Relaxed structures from a DFT study of the Σ35 (513)[11-2] symmetric tilt grain boundary in fluorite NiSi2

They can include metastable forms and reference structures, such as a clean host or a free molecule. Learned potentials proposed many of the starting structures, and made any amorphous part.

One form of the boundary (26 Ni and 52 Si atoms), relaxed in r2SCAN:
78
Lattice="6.5966 0 0 -1.0994 6.5043 0 0 0 24.0818" pbc="T T T"
Si 4.7 3.588 0.231
Si -0.804 6.02 0.619
Ni 0.315 3.984 0.779
Si 1.428 1.963 1.066
Si 2.491 4.353 1.614
Ni 3.599 2.319 1.815
Si 4.675 0.25 2.088
Si 5.809 2.688 2.539
Ni 0.327 0.688 2.554
Si 0.328 5.166 2.776
Si 2.423 1.062 3.505
Ni 2.386 5.445 3.637
Si 3.532 3.424 3.863
Si 5.688 4.372 4.549
Si 6.203 0.409 4.655
Ni 5.141 2.339 5.316
Si 3.972 0.238 5.442
Ni 2.728 2.155 5.617
Si 1.87 4.322 5.721
Si 0.638 1.822 6.343
Ni -0.237 3.946 6.679
Si 5.221 5.899 6.858
Si 4.039 3.452 7.133
Ni 2.995 5.561 7.441
Si 2.92 1.097 7.653
Si 0.822 5.2 8.19
Ni 0.773 0.722 8.464
Si -0.302 2.769 8.629
Si 5.159 0.339 9.044
Ni 4.07 2.381 9.235
Si 2.982 4.418 9.455
Si 1.893 2.023 10.002
Ni 0.813 4.065 10.244
Si -0.315 6.079 10.453
Si 5.186 3.673 10.842
Ni 4.062 5.697 11.062
Si 4.078 1.236 11.278
Si 1.898 5.34 11.854
Ni 1.909 0.88 12.034
Si 0.797 2.917 12.272
Si 6.301 0.484 12.659
Ni 5.182 2.521 12.82
Si 4.069 4.541 13.107
Si 3.006 2.152 13.655
Ni 1.898 4.185 13.856
Si 0.822 6.254 14.129
Si -0.312 3.817 14.579
Ni 5.17 5.816 14.595
Si 5.17 1.339 14.817
Si 3.074 5.442 15.546
Ni 3.111 1.059 15.678
Si 1.965 3.08 15.904
Si -0.19 2.132 16.59
Si -0.705 6.096 16.696
Ni 0.357 4.165 17.357
Si 1.526 6.266 17.483
Ni 2.769 4.349 17.658
Si 3.627 2.182 17.762
Si 4.859 4.682 18.384
Ni 5.734 2.558 18.72
Si 0.276 0.606 18.899
Si 1.458 3.053 19.174
Ni 2.502 0.944 19.482
Si 2.577 5.408 19.694
Si 4.675 1.304 20.231
Ni 4.724 5.783 20.505
Si 5.799 3.736 20.669
Si 0.338 6.165 21.085
Ni 1.428 4.123 21.276
Si 2.516 2.086 21.496
Si 3.604 4.481 22.043
Ni 4.684 2.44 22.284
Si 5.813 0.425 22.494
Si 0.311 2.831 22.883
Ni 1.435 0.807 23.103
Si 1.419 5.268 23.319
Si 3.599 1.164 23.895
Ni 3.588 5.624 24.075

One form of the boundary (26 Ni and 52 Si atoms), relaxed in r2SCAN:
78
Lattice="6.5966 0 0 -1.0994 6.5043 0 0 0 24.1275" pbc="T T T"
Si 3.061 5.906 0.017
Ni 4.181 3.892 0.286
Si 5.273 1.855 0.466
Si -0.251 4.297 1.066
Ni 0.836 2.258 1.249
Si 1.933 0.207 1.421
Si 3.044 2.607 1.888
Ni 4.165 0.534 1.985
Si 4.18 5.018 2.341
Si 6.301 1.03 2.859
Ni -0.255 5.502 3.063
Si 0.79 3.385 3.357
Si 1.982 5.747 3.637
Ni 3.075 3.751 3.89
Si 4.068 1.614 3.977
Si 5.175 4.346 4.82
Ni 6.117 2.205 4.877
Si 0.656 0.227 5.069
Si 2.846 0.344 5.794
Ni 3.792 2.422 5.998
Si 2.316 4.251 5.969
Si 0.169 3.577 6.661
Ni 5.537 5.556 6.891
Si 5.716 1.223 7.016
Si 3.47 5.336 7.701
Ni 3.534 0.871 7.921
Si 2.475 2.875 8.044
Si 1.291 0.391 8.405
Ni 0.245 2.481 8.705
Si 5.7 4.512 8.899
Si 4.656 2.129 9.453
Ni 3.525 4.152 9.733
Si 2.417 6.206 9.867
Si 1.316 3.752 10.313
Ni 0.22 5.796 10.498
Si 0.241 1.334 10.713
Si 4.653 5.42 11.27
Ni 4.666 0.966 11.478
Si 3.537 2.985 11.711
Si 2.436 0.599 12.081
Ni 1.316 2.613 12.35
Si 0.224 4.649 12.53
Si 5.748 2.207 13.13
Ni 4.662 4.246 13.312
Si 3.564 6.298 13.484
Si 2.453 3.897 13.951
Ni 1.332 5.971 14.049
Si 1.317 1.486 14.405
Si -0.803 5.474 14.923
Ni 5.752 1.002 15.127
Si 4.708 3.12 15.421
Si 3.516 0.757 15.701
Ni 2.422 2.753 15.954
Si 1.429 4.891 16.041
Si 0.322 2.158 16.884
Ni -0.62 4.299 16.94
Si 4.842 6.277 17.133
Si 2.651 6.16 17.858
Si 3.181 2.253 18.033
Ni 1.705 4.083 18.062
Si 5.328 2.928 18.725
Ni -0.04 0.949 18.955
Si -0.219 5.281 19.08
Si 2.027 1.168 19.765
Ni 1.963 5.634 19.985
Si 3.022 3.629 20.108
Si 4.207 6.113 20.468
Ni 5.252 4.023 20.768
Si -0.202 1.992 20.962
Si 0.842 4.376 21.517
Ni 1.973 2.353 21.797
Si 3.08 0.299 21.93
Si 4.181 2.752 22.377
Ni 5.277 0.708 22.562
Si 5.256 5.17 22.777
Si 0.844 1.084 23.334
Ni 0.831 5.539 23.542
Si 1.96 3.52 23.775

One form of the boundary (26 Ni and 52 Si atoms), relaxed in r2SCAN:
78
Lattice="6.5966 0 0 -1.0994 6.5043 0 0 0 24.1729" pbc="T T T"
Si 3.574 5.878 0.093
Ni 4.669 3.832 0.357
Si 5.76 1.79 0.521
Si 0.252 4.188 1.088
Ni 1.344 2.145 1.293
Si 2.466 0.117 1.515
Si 3.56 2.528 1.949
Ni 4.683 0.5 2.128
Si 4.646 4.956 2.382
Si 0.235 0.907 2.906
Ni 0.228 5.355 3.114
Si 1.339 3.306 3.318
Si 2.468 5.699 3.715
Ni 3.536 3.646 3.985
Si 4.682 1.633 4.19
Si 5.693 4.14 4.736
Ni 0.221 2.099 4.959
Si 1.287 0.034 5.11
Si 2.468 2.311 5.629
Ni 3.598 0.308 5.656
Si 3.591 4.795 6.044
Si 5.59 0.967 6.791
Ni 5.675 5.384 6.814
Si 0.209 3.327 6.911
Si 1.355 5.605 7.155
Si 2.469 3.458 7.784
Ni 3.087 1.154 7.92
Si 0.867 0.439 8.56
Ni -0.395 2.357 8.823
Si 5.217 4.517 8.967
Si 4.089 2.214 9.597
Ni 3.015 4.278 9.818
Si 1.955 6.337 9.879
Si 0.801 3.764 10.33
Ni -0.267 5.836 10.597
Si 6.307 1.366 10.855
Si 4.137 5.525 11.333
Ni 4.119 1.057 11.637
Si 3.016 3.097 11.771
Si 1.923 0.626 12.18
Ni 0.829 2.672 12.443
Si -0.262 4.714 12.607
Si 5.246 2.317 13.174
Ni 4.153 4.36 13.379
Si 3.032 6.387 13.602
Si 1.937 3.976 14.035
Ni 0.814 6.004 14.214
Si 0.851 1.549 14.469
Si 5.262 5.597 14.992
Ni 5.269 1.149 15.2
Si 4.159 3.198 15.405
Si 3.03 0.805 15.802
Ni 1.961 2.858 16.072
Si 0.815 4.871 16.276
Si -0.196 2.365 16.823
Ni 5.277 4.406 17.045
Si 4.21 6.471 17.197
Si 3.029 4.194 17.715
Ni 1.899 6.197 17.743
Si 1.906 1.709 18.13
Ni -0.178 1.12 18.901
Si -0.093 5.537 18.878
Si 5.289 3.177 18.998
Si 4.142 0.9 19.241
Si 3.028 3.047 19.87
Ni 2.41 5.35 20.006
Si 4.63 6.066 20.646
Ni 5.892 4.147 20.909
Si 0.28 1.988 21.053
Si 1.408 4.29 21.684
Ni 2.482 2.227 21.905
Si 3.542 0.167 21.966
Si 4.696 2.74 22.417
Ni 5.764 0.669 22.683
Si -0.81 5.138 22.942
Si 1.36 0.979 23.42
Ni 1.378 5.448 23.723
Si 2.481 3.407 23.857

One form of the boundary (56 Ni and 112 Si atoms), relaxed in r2SCAN:
168
Lattice="7.696 -6.5043 0 5.4972 6.5043 0 0 0 25.9714" pbc="T T T"
Ni 6.812 -1.892 0.033
Ni 5.703 4.607 0.026
Si 6.807 2.564 0.249
Si 7.906 -3.936 0.259
Si 2.402 -1.571 0.731
Si 9.003 -1.562 0.741
Ni 10.116 -3.603 0.915
Ni 9.012 2.898 0.921
Si 3.489 0.861 1.157
Si 10.077 0.863 1.163
Si 5.683 -3.157 1.654
Si 4.586 3.349 1.653
Ni 6.769 -5.21 1.846
Ni 5.676 1.292 1.844
Si 6.791 -0.753 2.076
Si 5.687 5.744 2.072
Si 9.012 -4.906 2.487
Si 7.905 1.617 2.506
Ni 2.378 -0.458 2.748
Ni 8.977 -0.442 2.778
Si 3.521 -2.458 2.97
Si 10.118 -2.465 2.966
Si 4.535 0.069 3.472
Si 11.132 0.075 3.461
Ni 5.67 -1.974 3.698
Ni 4.576 4.531 3.704
Si 6.74 -4.048 3.883
Si 5.628 2.465 3.867
Ni 9.03 -3.804 4.42
Si 7.914 -1.792 4.4
Ni 7.94 2.744 4.443
Si 6.824 4.778 4.511
Si 2.406 0.648 4.807
Si 9.041 0.722 4.825
Si 4.461 -3.129 5.551
Si 12.135 -0.756 5.615
Ni 4.479 1.281 5.571
Ni 11.14 1.305 5.58
Si 3.294 3.393 5.62
Si 5.646 -0.757 5.654
Si 7.983 -5.099 5.947
Si 6.777 1.483 5.879
Si 7.91 -0.666 6.56
Ni 8.583 -2.98 6.676
Ni 7.417 3.496 6.729
Si 6.445 5.567 6.876
Si 6.388 -3.677 7.324
Si 5.236 2.797 7.332
Ni 5.144 -1.746 7.581
Ni 4.157 4.828 7.63
Si 4.117 0.391 7.722
Si 10.739 0.436 7.746
Si 3.016 -1.894 8.321
Si 9.662 -1.892 8.297
Si 8.583 -4.267 8.634
Ni 1.941 0.176 8.584
Ni 8.554 0.156 8.565
Si 7.478 2.2 8.661
Si 6.34 -0.343 9.085
Si 5.246 6.205 9.164
Ni 6.369 -4.77 9.394
Ni 5.259 1.712 9.378
Si 5.247 -2.735 9.614
Si 4.16 3.764 9.63
Si 3.067 1.429 10.086
Si 9.66 1.43 10.079
Ni 9.663 -3.036 10.344
Ni 8.547 3.464 10.364
Si 1.966 -1.005 10.539
Si 8.559 -1.009 10.518
Si 7.481 -3.469 10.957
Si 6.368 3.018 10.96
Ni 6.37 -1.434 11.207
Ni 5.274 5.068 11.222
Si 5.283 0.607 11.399
Si 11.874 0.618 11.415
Si 4.175 -1.764 11.89
Si 10.765 -1.761 11.887
Ni 3.092 0.282 12.133
Ni 9.683 0.286 12.125
Si 1.979 2.307 12.328
Si 8.571 2.306 12.344
Si 0.896 -0.139 12.806
Si 7.486 -0.14 12.795
Ni 7.49 -4.607 13.012
Ni 6.381 1.892 13.019
Si 6.386 -2.564 13.235
Si 5.287 3.936 13.245
Si 4.19 1.562 13.727
Si 10.791 1.571 13.716
Ni 4.182 -2.898 13.907
Ni 3.077 3.603 13.9
Si 3.116 -0.863 14.148
Si 9.704 -0.861 14.143
Si 8.607 -3.349 14.639
Si 7.511 3.157 14.64
Ni 7.517 -1.292 14.829
Ni 6.424 5.21 14.831
Si 7.506 -5.744 15.058
Si 6.403 0.753 15.062
Si 5.289 -1.617 15.491
Si 4.182 4.906 15.473
Ni 10.815 0.458 15.734
Ni 4.216 0.442 15.764
Si 3.075 2.465 15.951
Si 9.672 2.458 15.956
Si 2.061 -0.075 16.447
Si 8.659 -0.069 16.458
Ni 8.617 -4.531 16.689
Ni 7.524 1.974 16.683
Si 7.565 -2.465 16.853
Si 6.453 4.048 16.869
Ni 5.253 -2.744 17.428
Si 5.279 1.792 17.385
Ni 4.163 3.804 17.405
Si 6.369 -4.778 17.497
Si 4.152 -0.722 17.81
Si 10.787 -0.648 17.792
Si 8.732 3.129 18.537
Si 9.899 -3.393 18.606
Ni 2.053 -1.305 18.565
Ni 8.714 -1.281 18.556
Si 1.059 0.756 18.601
Si 7.547 0.757 18.639
Si 6.417 -1.483 18.865
Si 5.21 5.099 18.932
Si 5.284 0.666 19.546
Ni 5.776 -3.496 19.714
Ni 4.611 2.98 19.662
Si 6.749 -5.567 19.862
Si 7.957 -2.797 20.318
Si 6.805 3.677 20.31
Ni 9.037 -4.828 20.616
Ni 8.049 1.746 20.567
Si 2.454 -0.436 20.732
Si 9.077 -0.391 20.708
Si 3.531 1.892 21.282
Si 10.177 1.894 21.307
Si 5.715 -2.2 21.647
Ni 4.639 -0.156 21.551
Ni 11.253 -0.176 21.57
Si 4.61 4.267 21.619
Si 7.948 -6.205 22.149
Si 6.853 0.343 22.07
Ni 7.934 -1.712 22.364
Ni 6.824 4.77 22.379
Si 9.033 -3.764 22.616
Si 7.946 2.735 22.6
Si 3.533 -1.43 23.064
Si 10.126 -1.429 23.071
Ni 3.531 3.036 23.33
Ni 4.646 -3.464 23.35
Si 4.634 1.009 23.503
Si 11.227 1.005 23.524
Si 6.825 -3.018 23.945
Si 5.712 3.469 23.942
Ni 7.919 -5.068 24.208
Ni 6.823 1.434 24.193
Si 1.319 -0.618 24.401
Si 7.91 -0.607 24.385
Si 2.428 1.761 24.873
Si 9.019 1.764 24.876
Ni 3.51 -0.286 25.111
Ni 10.101 -0.282 25.118
Si 4.622 -2.306 25.33
Si 11.214 -2.307 25.313
Si 5.707 0.14 25.781
Si 12.297 0.139 25.791

The cleaved cell (26 Ni and 52 Si atoms), relaxed in r2SCAN:
78
Lattice="6.5966 0 0 -1.0994 6.5043 0 0 0 37.1275" pbc="T T F"
Si 2.29 4.024 6.896
Ni 3.502 2.106 7.158
Si 1.298 6.4 7.274
Si 0.003 3.682 7.734
Si 5.628 1.358 8.088
Ni -0.903 5.812 8.054
Si 3.499 5.308 8.634
Ni 3.522 0.798 9.111
Si 2.448 2.881 9.092
Si 1.288 0.516 9.587
Ni 0.236 2.574 9.852
Si 5.719 4.604 9.983
Si 4.664 2.13 10.524
Ni 3.545 4.168 10.76
Si 2.452 6.196 11.009
Si 1.342 3.817 11.405
Ni 0.229 5.861 11.632
Si 0.247 1.405 11.834
Si 4.661 5.438 12.345
Ni 4.689 0.991 12.597
Si 3.563 3.016 12.769
Si 2.459 0.646 13.195
Ni 1.35 2.672 13.45
Si 0.247 4.696 13.635
Si 5.777 2.237 14.228
Ni 4.677 4.271 14.394
Si 3.591 6.325 14.584
Si 2.478 3.933 15.055
Ni 1.359 6.01 15.16
Si 1.346 1.525 15.493
Si -0.78 5.495 16.013
Ni 5.787 1.028 16.223
Si 4.725 3.142 16.501
Si 3.548 0.786 16.805
Ni 2.444 2.774 17.052
Si 1.447 4.91 17.137
Si 0.35 2.174 17.997
Ni -0.606 4.31 18.032
Si 4.864 6.294 18.221
Si 2.674 6.171 18.948
Si 3.192 2.259 19.126
Ni 1.717 4.09 19.149
Si 5.339 2.936 19.824
Ni -0.039 0.952 20.06
Si -0.21 5.29 20.182
Si 2.033 1.168 20.854
Ni 1.981 5.641 21.062
Si 3.031 3.635 21.203
Si 4.213 6.116 21.587
Ni 5.258 4.026 21.872
Si -0.201 1.995 22.071
Si 0.856 4.375 22.592
Ni 1.979 2.355 22.869
Si 3.097 0.31 23.013
Si 4.178 2.753 23.485
Ni 5.283 0.719 23.681
Si 5.259 5.175 23.891
Si 0.865 1.084 24.425
Ni 0.856 5.546 24.574
Si 1.959 3.515 24.866
Si 3.052 5.922 25.277
Ni 4.161 3.892 25.507
Si 5.269 1.859 25.734
Si -0.237 4.272 26.194
Ni 0.851 2.25 26.451
Si 1.971 0.202 26.619
Ni 4.145 0.556 27.248
Si 3.049 2.615 27.166
Si 4.159 5.041 27.578
Si 6.317 0.94 28.03
Ni -0.234 5.448 28.085
Si 0.845 3.397 28.605
Ni 3.06 3.803 29.099
Si 1.9 5.862 29.117
Si 4.06 1.652 29.353
Si 5.304 4.216 29.815
Ni 6.224 2.04 29.937
Si -0.363 6.479 30.231
